Relaxed crystal structures

GeSiTe3 (P-1), relaxed in r2SCAN+rVV10:
{"group": "P-1", "cell": {"a": 7.537, "b": 13.235, "c": 13.973, "alpha": 96.61, "beta": 86.04, "gamma": 90.23}, "sites": [["Si", "2i", 0.0849, 0.374, 0.3269], ["Si", "2i", 0.1124, 0.3524, 0.1588], ["Si", "2i", 0.5483, 0.9394, 0.2247], ["Si", "2i", 0.6791, 0.8029, 0.2842], ["Ge", "2i", 0.7547, 0.1973, 0.2169], ["Ge", "2i", 0.4452, 0.2058, 0.2729], ["Ge", "2i", 1.042, 0.6198, 0.223], ["Ge", "2i", 0.1887, 0.7773, 0.2796], ["Te", "2i", 0.4212, 0.0515, 0.3712], ["Te", "2i", 0.921, 0.2204, 0.375], ["Te", "2i", 0.9267, 0.8707, 0.3863], ["Te", "2i", 0.9319, 0.541, 0.3796], ["Te", "2i", 0.4328, 0.7393, 0.3937], ["Te", "2i", 0.3954, 0.3763, 0.3809], ["Te", "2i", 0.7842, 0.0178, 0.12], ["Te", "2i", 0.3062, 0.8581, 0.1268], ["Te", "2i", 0.2864, 0.1912, 0.1111], ["Te", "2i", 0.2638, 0.5081, 0.107], ["Te", "2i", 0.8046, 0.3369, 0.1031], ["Te", "2i", 0.7748, 0.6817, 0.137]]}

Ge2Te3 (P-1), relaxed in r2SCAN+rVV10:
{"group": "P-1", "cell": {"a": 7.621, "b": 13.4, "c": 13.947, "alpha": 96.48, "beta": 85.92, "gamma": 90.55}, "sites": [["Ge", "2i", 0.7511, 0.1959, 0.216], ["Ge", "2i", 0.4442, 0.2042, 0.2725], ["Ge", "2i", 0.0376, 0.6187, 0.2241], ["Ge", "2i", 0.1824, 0.7749, 0.2811], ["Ge", "2i", 0.0828, 0.3722, 0.3307], ["Ge", "2i", 0.1126, 0.352, 0.155], ["Ge", "2i", 0.5418, 0.9394, 0.2225], ["Ge", "2i", 0.6757, 0.7984, 0.285], ["Te", "2i", 0.4117, 0.0534, 0.3727], ["Te", "2i", 0.9154, 0.2136, 0.3743], ["Te", "2i", 0.9273, 0.8673, 0.3899], ["Te", "2i", 0.9298, 0.5421, 0.3826], ["Te", "2i", 0.4202, 0.7363, 0.3966], ["Te", "2i", 0.401, 0.3719, 0.3821], ["Te", "2i", 0.7789, 0.0214, 0.1143], ["Te", "2i", 0.2939, 0.8527, 0.1259], ["Te", "2i", 0.2926, 0.19, 0.1084], ["Te", "2i", 0.2626, 0.5136, 0.107], ["Te", "2i", 0.7965, 0.3352, 0.1028], ["Te", "2i", 0.7735, 0.6735, 0.1352]]}
